Relaxed structures from a DFT study of interstitial Cu at the threading edge (a-type) dislocation in GaN (P63mc)

They can include metastable forms and reference structures, such as a clean host or a free molecule. Learned potentials proposed many of the starting structures, and made any amorphous part.

The defect in the perfect supercell (CuGa336N336, charge +1), relaxed in r2SCAN:
673
Lattice="17.5099 -19.2996 0 20.6935 19.2996 0 0 0 10.3674" pbc="T T T"
Ga 17.51 -17.52 0.011
Ga 22.321 -14.705 0.002
Ga 14.276 -11.919 0.011
Ga 20.744 -11.918 0.011
Ga 15.901 -9.159 0.002
Ga 19.119 -9.158 0.002
Ga 3.202 1.807 0.002
Ga 35.001 1.807 0.001
Ga 33.392 4.594 0.002
Ga 15.806 -14.77 0.086
Ga 19.214 -14.769 0.086
Ga 17.51 -11.818 0.086
N 11.135 -11.945 1.95
N 23.885 -11.945 1.95
N 9.547 -9.189 1.949
N 12.729 -9.185 1.95
N 22.292 -9.185 1.95
N 25.473 -9.188 1.948
N 7.957 -6.433 1.948
N 11.139 -6.43 1.948
N 14.323 -6.429 1.95
N 20.697 -6.428 1.95
N 23.881 -6.43 1.948
N 27.063 -6.432 1.947
N 30.245 -6.434 1.947
N 6.367 -3.679 1.948
N 9.55 -3.675 1.948
N 12.733 -3.674 1.948
N 15.918 -3.674 1.948
N 19.103 -3.674 1.948
N 22.287 -3.673 1.948
N 25.471 -3.674 1.947
N 28.653 -3.676 1.947
N 31.836 -3.679 1.948
N 1.593 -0.927 1.95
N 4.777 -0.924 1.95
N 7.96 -0.92 1.949
N 11.143 -0.918 1.948
N 14.327 -0.918 1.947
N 17.51 -0.918 1.947
N 20.694 -0.918 1.947
N 23.878 -0.918 1.947
N 27.061 -0.919 1.947
N 30.243 -0.921 1.948
N 33.426 -0.924 1.95
N 36.61 -0.927 1.95
N 9.553 1.838 1.948
N 12.736 1.838 1.947
N 15.919 1.839 1.946
N 19.102 1.839 1.946
N 22.285 1.839 1.946
N 25.468 1.838 1.947
N 28.651 1.838 1.948
N 7.965 4.596 1.95
N 11.146 4.596 1.948
N 14.328 4.595 1.946
N 17.511 4.595 1.946
N 20.693 4.595 1.946
N 23.875 4.595 1.946
N 27.057 4.595 1.947
N 30.239 4.595 1.95
N 9.556 7.353 1.948
N 12.738 7.352 1.947
N 15.919 7.352 1.946
N 19.102 7.351 1.946
N 22.284 7.351 1.946
N 25.466 7.352 1.947
N 28.648 7.353 1.948
N 11.145 10.11 1.947
N 14.328 10.108 1.946
N 17.51 10.107 1.946
N 20.693 10.107 1.946
N 23.876 10.108 1.947
N 27.058 10.109 1.947
N 15.918 12.863 1.947
N 19.101 12.863 1.947
N 22.285 12.863 1.947
N 25.468 12.864 1.947
N 17.509 15.618 1.948
N 20.693 15.618 1.948
N 23.877 15.618 1.948
N 17.51 -17.473 1.958
N 15.906 -14.712 1.994
N 19.114 -14.711 1.994
N 22.292 -14.705 1.953
N 14.317 -11.942 1.958
N 17.51 -11.933 1.994
N 20.703 -11.942 1.958
N 15.916 -9.184 1.953
N 19.105 -9.184 1.953
N 17.51 -6.429 1.951
N 3.188 1.832 1.953
N 6.37 1.837 1.951
N 31.833 1.836 1.951
N 35.015 1.832 1.953
N 33.421 4.594 1.953
Ga 14.296 -15.642 2.613
Ga 17.51 -15.642 2.601
Ga 20.724 -15.641 2.613
Ga 12.717 -12.867 2.591
Ga 15.902 -12.857 2.601
Ga 19.118 -12.857 2.602
Ga 22.303 -12.866 2.591
Ga 11.135 -10.105 2.589
Ga 14.318 -10.094 2.591
Ga 17.51 -10.074 2.613
Ga 20.703 -10.094 2.591
Ga 23.886 -10.104 2.588
Ga 27.067 -10.108 2.587
Ga 28.655 -7.352 2.586
Ga 9.547 -7.35 2.587
Ga 12.729 -7.344 2.589
Ga 15.915 -7.337 2.591
Ga 19.106 -7.337 2.591
Ga 22.291 -7.343 2.588
Ga 25.473 -7.349 2.587
Ga 4.777 -4.6 2.587
Ga 7.959 -4.596 2.587
Ga 11.142 -4.591 2.587
Ga 14.325 -4.587 2.588
Ga 17.511 -4.586 2.588
Ga 20.696 -4.587 2.588
Ga 23.88 -4.59 2.587
Ga 27.062 -4.594 2.586
Ga 30.243 -4.598 2.586
Ga 3.188 -1.848 2.588
Ga 6.372 -1.843 2.588
Ga 9.553 -1.838 2.587
Ga 12.736 -1.835 2.587
Ga 15.919 -1.833 2.586
Ga 19.103 -1.833 2.586
Ga 22.286 -1.834 2.586
Ga 25.468 -1.836 2.586
Ga 28.65 -1.84 2.586
Ga 31.831 -1.844 2.587
Ga 35.015 -1.849 2.588
Ga 1.601 0.903 2.591
Ga 4.786 0.909 2.591
Ga 7.966 0.916 2.588
Ga 11.147 0.919 2.587
Ga 14.329 0.921 2.586
Ga 17.511 0.921 2.585
Ga 20.693 0.921 2.585
Ga 23.876 0.92 2.586
Ga 27.057 0.918 2.586
Ga 30.237 0.915 2.588
Ga 33.417 0.908 2.591
Ga 36.602 0.903 2.591
Ga 6.382 3.673 2.591
Ga 9.559 3.675 2.588
Ga 12.739 3.676 2.586
Ga 15.92 3.677 2.585
Ga 19.102 3.677 2.585
Ga 22.283 3.676 2.585
Ga 25.464 3.676 2.586
Ga 28.644 3.674 2.587
Ga 31.822 3.672 2.591
Ga 7.97 6.434 2.588
Ga 11.149 6.433 2.586
Ga 14.33 6.433 2.585
Ga 17.511 6.432 2.585
Ga 20.692 6.432 2.585
Ga 23.874 6.432 2.585
Ga 27.054 6.433 2.586
Ga 30.233 6.433 2.588
Ga 12.738 9.19 2.586
Ga 15.919 9.188 2.585
Ga 19.101 9.188 2.585
Ga 22.284 9.188 2.585
Ga 25.465 9.189 2.586
Ga 28.647 9.191 2.587
Ga 14.327 11.945 2.586
Ga 17.509 11.943 2.585
Ga 20.693 11.943 2.586
Ga 23.876 11.944 2.586
Ga 27.059 11.946 2.586
Ga 15.916 14.698 2.586
Ga 19.1 14.697 2.587
Ga 22.285 14.698 2.587
Ga 20.693 17.451 2.588
N 12.724 -12.869 4.542
N 22.296 -12.868 4.541
N 11.14 -10.108 4.542
N 14.323 -10.099 4.542
N 20.697 -10.099 4.541
N 23.881 -10.107 4.541
N 27.063 -10.109 4.54
N 9.55 -7.351 4.54
N 25.471 -7.351 4.54
N 28.653 -7.353 4.539
N 12.732 -7.347 4.541
N 15.917 -7.346 4.544
N 19.103 -7.346 4.544
N 22.288 -7.347 4.541
N 4.777 -4.598 4.54
N 7.96 -4.596 4.54
N 11.142 -4.593 4.54
N 14.326 -4.591 4.54
N 17.51 -4.591 4.541
N 20.695 -4.591 4.54
N 23.878 -4.592 4.539
N 27.061 -4.595 4.539
N 30.243 -4.597 4.539
N 3.187 -1.843 4.541
N 6.37 -1.84 4.54
N 9.552 -1.838 4.54
N 12.735 -1.836 4.539
N 15.919 -1.836 4.539
N 19.102 -1.836 4.539
N 22.286 -1.836 4.539
N 25.469 -1.837 4.539
N 28.651 -1.839 4.539
N 31.833 -1.841 4.54
N 35.017 -1.844 4.541
N 1.599 0.91 4.541
N 4.78 0.915 4.544
N 7.962 0.918 4.541
N 11.145 0.919 4.539
N 14.328 0.92 4.539
N 17.511 0.92 4.538
N 20.694 0.92 4.538
N 23.876 0.92 4.538
N 27.059 0.919 4.539
N 30.241 0.917 4.541
N 33.424 0.915 4.544
N 36.604 0.91 4.541
N 6.373 3.675 4.544
N 9.555 3.675 4.54
N 12.737 3.676 4.539
N 15.919 3.676 4.538
N 19.102 3.676 4.538
N 22.284 3.676 4.538
N 25.467 3.676 4.539
N 28.648 3.675 4.54
N 31.831 3.674 4.544
N 7.965 6.433 4.541
N 11.146 6.433 4.539
N 14.328 6.433 4.538
N 17.51 6.433 4.538
N 20.693 6.433 4.538
N 23.875 6.432 4.538
N 27.057 6.432 4.539
N 30.239 6.432 4.541
N 12.736 9.19 4.538
N 15.919 9.189 4.538
N 19.102 9.189 4.538
N 22.285 9.189 4.538
N 25.467 9.189 4.539
N 28.65 9.19 4.54
N 14.326 11.946 4.538
N 17.509 11.945 4.538
N 20.693 11.945 4.538
N 23.877 11.945 4.539
N 27.06 11.946 4.539
N 15.916 14.701 4.539
N 19.101 14.701 4.539
N 22.286 14.701 4.54
N 20.693 17.457 4.541
N 14.315 -15.631 4.555
N 17.51 -15.632 4.552
N 20.705 -15.63 4.555
N 15.911 -12.862 4.552
N 19.109 -12.862 4.552
N 17.51 -10.096 4.555
Ga 17.51 -17.49 5.161
Ga 15.908 -14.711 5.166
Ga 19.112 -14.71 5.166
Ga 22.301 -14.704 5.186
Ga 11.128 -11.944 5.18
Ga 14.303 -11.934 5.162
Ga 17.51 -11.936 5.166
Ga 20.718 -11.933 5.162
Ga 23.892 -11.943 5.18
Ga 9.544 -9.187 5.179
Ga 12.724 -9.18 5.18
Ga 15.911 -9.177 5.187
Ga 19.109 -9.177 5.187
Ga 22.297 -9.18 5.18
Ga 25.477 -9.186 5.179
Ga 7.956 -6.433 5.178
Ga 11.138 -6.428 5.179
Ga 14.322 -6.424 5.18
Ga 17.51 -6.424 5.181
Ga 20.699 -6.424 5.18
Ga 23.883 -6.427 5.178
Ga 27.064 -6.431 5.178
Ga 30.246 -6.435 5.177
Ga 6.368 -3.68 5.179
Ga 9.55 -3.675 5.178
Ga 12.733 -3.672 5.179
Ga 15.918 -3.67 5.179
Ga 19.103 -3.67 5.179
Ga 22.288 -3.671 5.178
Ga 25.471 -3.673 5.178
Ga 28.652 -3.677 5.178
Ga 31.834 -3.681 5.178
Ga 1.595 -0.934 5.18
Ga 4.78 -0.927 5.18
Ga 7.962 -0.921 5.179
Ga 11.144 -0.918 5.178
Ga 14.327 -0.916 5.178
Ga 17.511 -0.915 5.178
Ga 20.694 -0.916 5.178
Ga 23.877 -0.917 5.177
Ga 27.059 -0.919 5.178
Ga 30.241 -0.922 5.179
Ga 33.423 -0.928 5.18
Ga 36.608 -0.934 5.18
Ga 3.191 1.825 5.186
Ga 6.374 1.834 5.181
Ga 9.556 1.838 5.179
Ga 12.738 1.839 5.178
Ga 15.92 1.84 5.177
Ga 19.102 1.84 5.177
Ga 22.284 1.839 5.177
Ga 25.466 1.838 5.178
Ga 28.648 1.837 5.179
Ga 31.829 1.833 5.181
Ga 35.012 1.825 5.186
Ga 7.969 4.595 5.18
Ga 11.149 4.596 5.178
Ga 14.33 4.595 5.177
Ga 17.511 4.595 5.177
Ga 20.693 4.595 5.177
Ga 23.874 4.595 5.177
Ga 27.055 4.595 5.178
Ga 30.234 4.594 5.18
Ga 33.413 4.594 5.186
Ga 9.56 7.354 5.178
Ga 12.739 7.352 5.177
Ga 15.92 7.351 5.177
Ga 19.102 7.351 5.177
Ga 22.283 7.351 5.177
Ga 25.464 7.352 5.177
Ga 28.644 7.353 5.178
Ga 11.147 10.11 5.178
Ga 14.328 10.108 5.177
Ga 17.51 10.106 5.177
Ga 20.693 10.106 5.177
Ga 23.875 10.107 5.177
Ga 27.056 10.109 5.178
Ga 15.918 12.862 5.177
Ga 19.101 12.861 5.178
Ga 22.284 12.861 5.178
Ga 25.468 12.863 5.178
Ga 17.507 15.614 5.178
Ga 20.693 15.614 5.178
Ga 23.878 15.615 5.178
N 17.51 -17.512 7.117
N 15.907 -14.711 7.126
N 19.113 -14.711 7.126
N 22.293 -14.703 7.14
N 11.129 -11.944 7.133
N 14.283 -11.923 7.117
N 17.51 -11.934 7.126
N 20.737 -11.922 7.117
N 23.891 -11.943 7.133
N 9.545 -9.188 7.132
N 12.724 -9.181 7.133
N 15.913 -9.185 7.14
N 19.107 -9.184 7.14
N 22.296 -9.18 7.133
N 25.475 -9.187 7.132
N 7.957 -6.433 7.131
N 11.138 -6.429 7.132
N 14.323 -6.428 7.133
N 17.51 -6.429 7.134
N 20.697 -6.428 7.133
N 23.883 -6.428 7.131
N 27.064 -6.432 7.131
N 30.246 -6.434 7.13
N 6.367 -3.678 7.132
N 9.549 -3.675 7.131
N 12.733 -3.673 7.132
N 15.918 -3.674 7.132
N 19.103 -3.673 7.132
N 22.288 -3.673 7.131
N 25.471 -3.674 7.13
N 28.653 -3.676 7.131
N 31.836 -3.679 7.131
N 1.595 -0.933 7.133
N 4.777 -0.924 7.133
N 7.96 -0.92 7.132
N 11.143 -0.918 7.131
N 14.327 -0.918 7.131
N 17.51 -0.917 7.131
N 20.694 -0.918 7.13
N 23.878 -0.918 7.13
N 27.061 -0.919 7.131
N 30.243 -0.921 7.132
N 33.426 -0.925 7.133
N 36.608 -0.933 7.133
N 3.186 1.831 7.14
N 6.37 1.837 7.134
N 9.553 1.838 7.132
N 12.736 1.838 7.131
N 15.919 1.839 7.13
N 19.102 1.839 7.13
N 22.285 1.839 7.13
N 25.468 1.838 7.13
N 28.651 1.838 7.132
N 31.833 1.836 7.134
N 35.017 1.831 7.14
N 7.965 4.596 7.133
N 11.146 4.595 7.131
N 14.328 4.595 7.13
N 17.511 4.595 7.13
N 20.693 4.595 7.13
N 23.875 4.595 7.13
N 27.057 4.595 7.131
N 30.239 4.595 7.133
N 33.421 4.596 7.14
N 9.558 7.354 7.131
N 12.738 7.352 7.13
N 15.92 7.351 7.13
N 19.102 7.351 7.13
N 22.284 7.351 7.13
N 25.465 7.352 7.13
N 28.646 7.353 7.131
N 11.146 10.11 7.13
N 14.328 10.108 7.13
N 17.51 10.107 7.13
N 20.693 10.107 7.13
N 23.875 10.107 7.13
N 27.058 10.109 7.131
N 15.918 12.863 7.13
N 19.101 12.862 7.13
N 22.285 12.862 7.13
N 25.468 12.863 7.131
N 17.508 15.616 7.131
N 20.693 15.616 7.132
N 23.878 15.616 7.131
Ga 17.51 -15.706 7.697
Ga 15.847 -12.825 7.697
Ga 19.173 -12.825 7.697
Ga 14.309 -15.634 7.77
Ga 20.711 -15.633 7.77
Ga 12.705 -12.866 7.775
Ga 22.316 -12.865 7.775
Ga 11.132 -10.104 7.771
Ga 14.311 -10.084 7.775
Ga 17.51 -10.089 7.77
Ga 20.71 -10.084 7.775
Ga 23.889 -10.103 7.771
Ga 27.068 -10.107 7.77
Ga 28.655 -7.352 7.769
Ga 9.547 -7.349 7.771
Ga 12.728 -7.34 7.771
Ga 15.915 -7.337 7.773
Ga 19.106 -7.337 7.773
Ga 22.293 -7.339 7.771
Ga 25.474 -7.348 7.77
Ga 4.777 -4.601 7.77
Ga 7.959 -4.596 7.77
Ga 11.141 -4.59 7.771
Ga 14.325 -4.587 7.771
Ga 17.511 -4.586 7.771
Ga 20.696 -4.586 7.771
Ga 23.88 -4.589 7.77
Ga 27.062 -4.594 7.769
Ga 30.243 -4.598 7.769
Ga 3.19 -1.851 7.771
Ga 35.013 -1.852 7.771
Ga 6.372 -1.843 7.771
Ga 9.553 -1.838 7.77
Ga 12.736 -1.835 7.77
Ga 15.919 -1.833 7.77
Ga 19.103 -1.833 7.77
Ga 22.286 -1.834 7.769
Ga 25.469 -1.836 7.769
Ga 28.65 -1.84 7.77
Ga 31.831 -1.845 7.77
Ga 1.605 0.892 7.775
Ga 4.787 0.909 7.773
Ga 7.966 0.916 7.771
Ga 11.147 0.919 7.77
Ga 14.329 0.921 7.769
Ga 17.511 0.922 7.769
Ga 20.693 0.921 7.769
Ga 23.875 0.92 7.769
Ga 27.057 0.918 7.77
Ga 30.237 0.915 7.771
Ga 33.417 0.908 7.772
Ga 36.597 0.892 7.775
Ga 6.382 3.672 7.773
Ga 9.56 3.675 7.771
Ga 12.739 3.676 7.769
Ga 15.92 3.677 7.769
Ga 19.102 3.677 7.769
Ga 22.283 3.676 7.769
Ga 25.464 3.676 7.769
Ga 28.644 3.674 7.77
Ga 31.821 3.671 7.772
Ga 7.974 6.434 7.771
Ga 11.151 6.433 7.77
Ga 14.33 6.433 7.769
Ga 17.511 6.432 7.769
Ga 20.692 6.432 7.769
Ga 23.873 6.432 7.769
Ga 27.053 6.432 7.77
Ga 30.23 6.433 7.771
Ga 12.738 9.19 7.769
Ga 15.919 9.188 7.769
Ga 19.101 9.188 7.769
Ga 22.283 9.188 7.769
Ga 25.465 9.189 7.769
Ga 28.646 9.191 7.77
Ga 14.326 11.944 7.769
Ga 17.509 11.943 7.769
Ga 20.693 11.943 7.769
Ga 23.876 11.943 7.769
Ga 27.059 11.946 7.77
Ga 15.915 14.697 7.77
Ga 19.1 14.696 7.77
Ga 22.286 14.697 7.77
Ga 20.693 17.448 7.771
Cu 17.51 -13.786 9.144
N 17.51 -15.685 9.746
N 14.286 -15.647 9.727
N 20.734 -15.647 9.727
N 12.717 -12.867 9.728
N 22.303 -12.866 9.728
N 15.866 -12.836 9.746
N 19.154 -12.836 9.746
N 11.137 -10.107 9.725
N 14.318 -10.095 9.728
N 17.51 -10.062 9.727
N 20.703 -10.094 9.728
N 23.883 -10.106 9.725
N 27.064 -10.109 9.723
N 9.549 -7.351 9.724
N 28.653 -7.353 9.722
N 12.731 -7.344 9.725
N 15.915 -7.336 9.726
N 19.106 -7.336 9.726
N 22.29 -7.343 9.724
N 25.471 -7.35 9.723
N 4.778 -4.599 9.723
N 7.96 -4.596 9.723
N 11.142 -4.591 9.723
N 14.325 -4.588 9.724
N 17.51 -4.588 9.724
N 20.696 -4.587 9.723
N 23.879 -4.591 9.723
N 27.061 -4.595 9.723
N 30.242 -4.598 9.722
N 3.189 -1.846 9.724
N 6.372 -1.843 9.724
N 9.553 -1.838 9.723
N 12.735 -1.835 9.723
N 15.919 -1.835 9.723
N 19.102 -1.834 9.723
N 22.286 -1.835 9.722
N 25.468 -1.837 9.722
N 28.65 -1.839 9.723
N 31.831 -1.844 9.723
N 35.014 -1.847 9.724
N 1.6 0.904 9.728
N 4.787 0.908 9.726
N 7.965 0.917 9.724
N 11.146 0.919 9.723
N 14.328 0.92 9.722
N 17.511 0.921 9.722
N 20.693 0.921 9.722
N 23.876 0.92 9.722
N 27.058 0.918 9.723
N 30.239 0.916 9.724
N 33.416 0.907 9.726
N 36.603 0.903 9.728
N 6.383 3.672 9.726
N 9.559 3.675 9.723
N 12.738 3.676 9.722
N 15.92 3.676 9.722
N 19.102 3.676 9.722
N 22.284 3.676 9.722
N 25.465 3.676 9.722
N 28.645 3.674 9.723
N 31.82 3.671 9.726
N 7.969 6.432 9.724
N 11.148 6.433 9.723
N 14.329 6.433 9.722
N 17.511 6.433 9.721
N 20.693 6.432 9.721
N 23.875 6.432 9.722
N 27.056 6.432 9.723
N 30.235 6.432 9.724
N 12.736 9.19 9.722
N 15.919 9.189 9.722
N 19.102 9.189 9.722
N 22.284 9.189 9.722
N 25.467 9.189 9.722
N 28.649 9.19 9.723
N 14.326 11.945 9.722
N 17.509 11.945 9.722
N 20.693 11.945 9.722
N 23.877 11.945 9.722
N 27.06 11.946 9.723
N 15.915 14.7 9.723
N 19.101 14.7 9.723
N 22.286 14.7 9.723
N 20.693 17.454 9.725
Ga 11.12 -11.942 10.365
Ga 23.9 -11.941 10.365
Ga 9.542 -9.186 10.363
Ga 12.718 -9.175 10.365
Ga 22.302 -9.174 10.365
Ga 25.479 -9.185 10.363
Ga 7.956 -6.433 10.362
Ga 11.136 -6.426 10.363
Ga 14.319 -6.419 10.364
Ga 17.511 -6.419 10.366
Ga 20.702 -6.418 10.364
Ga 23.885 -6.425 10.363
Ga 27.065 -6.431 10.362
Ga 30.245 -6.436 10.361
Ga 6.369 -3.681 10.362
Ga 9.55 -3.675 10.362
Ga 12.732 -3.67 10.362
Ga 15.918 -3.669 10.363
Ga 19.104 -3.668 10.363
Ga 22.289 -3.669 10.362
Ga 25.471 -3.673 10.362
Ga 28.652 -3.677 10.361
Ga 31.833 -3.683 10.362
Ga 1.597 -0.942 10.365
Ga 4.783 -0.932 10.364
Ga 7.963 -0.922 10.363
Ga 11.145 -0.917 10.362
Ga 14.327 -0.916 10.362
Ga 17.511 -0.915 10.361
Ga 20.694 -0.915 10.361
Ga 23.877 -0.916 10.361
Ga 27.059 -0.919 10.362
Ga 30.239 -0.924 10.362
Ga 33.419 -0.933 10.364
Ga 36.606 -0.942 10.365
Ga 6.379 1.832 10.366
Ga 9.558 1.837 10.363
Ga 12.738 1.839 10.361
Ga 15.92 1.84 10.361
Ga 19.102 1.84 10.361
Ga 22.284 1.839 10.361
Ga 25.466 1.838 10.361
Ga 28.646 1.836 10.362
Ga 31.824 1.831 10.365
Ga 7.976 4.595 10.364
Ga 11.151 4.595 10.362
Ga 14.33 4.596 10.361
Ga 17.511 4.595 10.36
Ga 20.693 4.595 10.36
Ga 23.873 4.595 10.361
Ga 27.053 4.595 10.362
Ga 30.228 4.594 10.364
Ga 9.562 7.354 10.363
Ga 12.74 7.352 10.361
Ga 15.921 7.351 10.36
Ga 19.102 7.351 10.36
Ga 22.283 7.351 10.361
Ga 25.463 7.352 10.361
Ga 28.641 7.353 10.363
Ga 11.148 10.11 10.361
Ga 14.329 10.107 10.361
Ga 17.51 10.106 10.361
Ga 20.692 10.106 10.361
Ga 23.875 10.107 10.361
Ga 27.056 10.109 10.362
Ga 15.918 12.861 10.361
Ga 19.101 12.86 10.361
Ga 22.284 12.86 10.361
Ga 25.468 12.862 10.362
Ga 17.507 15.612 10.363
Ga 20.693 15.612 10.363
Ga 23.879 15.613 10.363
